Relaxed structures: Fm-3m PbF2(111) on Cmc21 Ag5SbS4(110)

4 cells of PbF2(111) on 1 of Ag5SbS4(110), with [1-21] along [1-10]; the film is strained by +2.9% and +0.9% in the plane and −2.0% along its normal. The learned potential PET-MAD placed the film on the substrate, for up to three pairs of terminations. DFT then relaxed up to 6 Å on each side of the interface, with the rest of the substrate held and the rest of the film rigid, and the same atoms of each slab alone.

The interface (40 Ag, 48 F, 24 Pb, 32 S and 8 Sb atoms), relaxed in r2SCAN+rVV10:
152
Lattice="7.2866 0 0 0 8.5809 0 0 0 60.48" pbc="T T F"
S 1.92 7.111 7.115
Ag 4.087 6.183 7.348
S 6.182 5.131 7.648
Ag 6.967 7.244 8.781
Ag 2.856 8.447 8.801
Ag 1.976 5.632 9.182
Sb 5.66 3.694 9.521
S 7.092 0.343 10.627
Ag 2.178 3.043 10.721
S 4.014 5.085 10.739
S 3.413 0.966 10.837
S 0.245 4.56 10.882
Ag 5.295 7.206 11.165
Sb 1.726 8.024 11.884
Ag 5.451 1.287 12.483
Ag 0.45 2.977 12.921
Ag 3.688 4.242 13.135
Ag 6.634 5.687 13.242
S 1.46 0.867 13.863
S 4.864 7.349 13.879
S 5.526 3.059 14.297
S 1.643 5.157 14.313
Ag 3.756 1.396 14.934
Ag 6.702 8.533 15.041
Ag 2.587 7.235 15.365
Ag 5.048 5.687 15.751
Sb 1.331 3.683 16.252
Ag 5.16 2.945 16.992
S 2.955 0.312 17.278
S 6.516 0.867 17.393
S 7.001 5.157 17.365
S 3.275 4.603 17.48
Ag 1.069 7.235 17.766
Sb 4.898 7.973 18.506
Ag 1.182 1.396 19.007
Ag 3.643 2.945 19.392
Ag 6.814 4.242 19.717
Ag 2.473 5.687 19.824
S 4.586 0.867 20.445
S 0.703 7.349 20.461
S 1.366 3.059 20.879
S 4.769 5.157 20.895
Ag 6.882 1.396 21.516
Ag 2.542 8.533 21.623
Ag 5.713 7.235 21.947
Ag 0.887 5.687 22.333
Sb 4.457 3.683 22.834
Ag 1 2.945 23.574
S 6.081 0.312 23.86
S 2.84 5.157 23.947
S 2.355 0.867 23.975
S 6.401 4.603 24.062
Ag 4.195 7.235 24.348
Sb 0.738 7.973 25.088
Ag 4.308 1.396 25.589
Ag 6.769 2.945 25.975
Ag 2.653 4.242 26.299
Ag 5.599 5.687 26.406
S 0.426 0.867 27.027
S 3.829 7.349 27.043
S 4.492 3.059 27.461
S 0.609 5.157 27.477
Ag 2.722 1.396 28.098
Ag 5.587 0.1 28.179
Ag 1.625 7.242 28.407
Ag 3.944 5.565 28.849
Sb 0.337 3.812 29.532
Ag 4.005 2.95 30.273
S 1.888 0.282 30.399
S 5.952 5.364 30.483
S 5.348 0.868 30.604
Ag 7.156 7.455 30.573
S 2.282 4.719 30.713
Sb 3.756 7.957 31.754
Ag 0.398 1.571 31.93
Ag 5.578 4.435 32.699
Ag 2.637 3.166 32.786
S 3.267 0.785 33.669
Ag 5.429 1.773 33.793
S 0.126 3.103 33.8
F 3.824 4.662 34.218
F 6.658 6.012 35.552
Pb 5.283 4.068 36.199
Pb 1.649 5.872 36.192
Pb 5.458 8.16 36.302
Pb 1.502 1.779 36.405
F 4.211 6.119 36.944
F 0.661 7.996 36.886
F 3.139 3.378 37.037
F 0.509 4.011 36.988
F 3.466 0.533 37.129
F 6.238 1.693 37.07
F 1.692 6.005 38.499
F 5.486 8.015 38.596
F 1.609 1.745 38.736
F 5.375 3.985 38.687
Pb 4.149 1.778 39.26
Pb 0.463 3.866 39.508
Pb 4.118 6.01 39.477
Pb 0.528 8.166 39.496
F 6.583 1.732 40.253
F 2.94 3.877 40.253
F 6.583 6.022 40.253
F 2.94 8.167 40.253
F 4.137 1.731 41.972
F 0.494 3.877 41.972
F 4.137 6.022 41.972
F 0.494 8.167 41.972
Pb 6.577 1.73 42.782
Pb 2.933 3.876 42.782
Pb 6.577 6.021 42.782
Pb 2.933 8.166 42.782
F 1.725 1.732 43.588
F 5.368 3.877 43.588
F 1.725 6.022 43.588
F 5.368 8.167 43.588
F 6.566 1.731 45.307
F 2.923 3.877 45.307
F 6.566 6.022 45.307
F 2.923 8.167 45.307
Pb 1.719 1.73 46.117
Pb 5.362 3.876 46.117
Pb 1.719 6.021 46.117
Pb 5.362 8.166 46.117
F 4.154 1.732 46.922
F 0.511 3.877 46.922
F 4.154 6.022 46.922
F 0.511 8.167 46.922
F 1.708 1.731 48.642
F 5.351 3.877 48.642
F 1.708 6.022 48.642
F 5.351 8.167 48.642
Pb 4.147 1.735 49.471
Pb 0.504 3.881 49.471
Pb 4.147 6.026 49.471
Pb 0.504 8.171 49.471
F 6.591 1.736 50.367
F 2.948 3.881 50.367
F 6.591 6.026 50.367
F 2.948 8.171 50.367
F 4.135 1.739 51.891
F 0.491 3.885 51.891
F 4.135 6.03 51.891
F 0.491 8.175 51.891
Pb 6.56 1.736 52.781
Pb 2.917 3.881 52.781
Pb 6.56 6.026 52.781
Pb 2.917 8.171 52.781
F 1.712 1.744 53.331
F 5.356 3.889 53.331
F 1.712 6.035 53.331
F 5.356 8.18 53.331

The strained slab of Fm-3m PbF2(111) alone (48 F and 24 Pb atoms), relaxed in r2SCAN+rVV10:
72
Lattice="7.2866 0 0 0 8.5809 0 0 0 32" pbc="T T F"
F 6.591 1.738 7.156
F 2.947 3.88 7.177
F 6.59 6.03 7.16
F 2.946 8.171 7.173
Pb 1.73 1.732 7.707
Pb 5.374 3.88 7.697
Pb 1.732 6.023 7.705
Pb 5.373 8.172 7.7
F 4.166 1.741 8.575
F 0.521 3.881 8.571
F 4.168 6.027 8.569
F 0.52 8.17 8.574
F 1.713 1.735 10.098
F 5.358 3.875 10.09
F 1.713 6.028 10.096
F 5.359 8.17 10.091
Pb 4.151 1.733 10.994
Pb 0.511 3.881 10.991
Pb 4.153 6.024 10.989
Pb 0.511 8.171 10.994
F 6.59 1.735 11.811
F 2.946 3.88 11.811
F 6.59 6.025 11.811
F 2.946 8.17 11.811
F 4.144 1.734 13.53
F 0.501 3.88 13.53
F 4.144 6.025 13.53
F 0.501 8.17 13.53
Pb 6.584 1.734 14.341
Pb 2.94 3.879 14.341
Pb 6.584 6.024 14.341
Pb 2.94 8.169 14.341
F 1.732 1.735 15.146
F 5.375 3.88 15.146
F 1.732 6.025 15.146
F 5.375 8.17 15.146
F 6.573 1.734 16.865
F 2.93 3.88 16.865
F 6.573 6.025 16.865
F 2.93 8.17 16.865
Pb 1.726 1.734 17.675
Pb 5.369 3.879 17.675
Pb 1.726 6.024 17.675
Pb 5.369 8.169 17.675
F 4.161 1.735 18.481
F 0.518 3.88 18.481
F 4.161 6.025 18.481
F 0.518 8.17 18.481
F 1.715 1.734 20.2
F 5.358 3.88 20.2
F 1.715 6.025 20.2
F 5.358 8.17 20.2
Pb 4.154 1.738 21.029
Pb 0.511 3.884 21.029
Pb 4.154 6.029 21.029
Pb 0.511 8.174 21.029
F 6.598 1.739 21.926
F 2.955 3.884 21.926
F 6.598 6.029 21.926
F 2.955 8.174 21.926
F 4.141 1.742 23.449
F 0.498 3.888 23.449
F 4.141 6.033 23.449
F 0.498 8.178 23.449
Pb 6.567 1.739 24.339
Pb 2.924 3.884 24.339
Pb 6.567 6.029 24.339
Pb 2.924 8.174 24.339
F 1.719 1.747 24.889
F 5.362 3.892 24.889
F 1.719 6.038 24.889
F 5.362 8.183 24.889
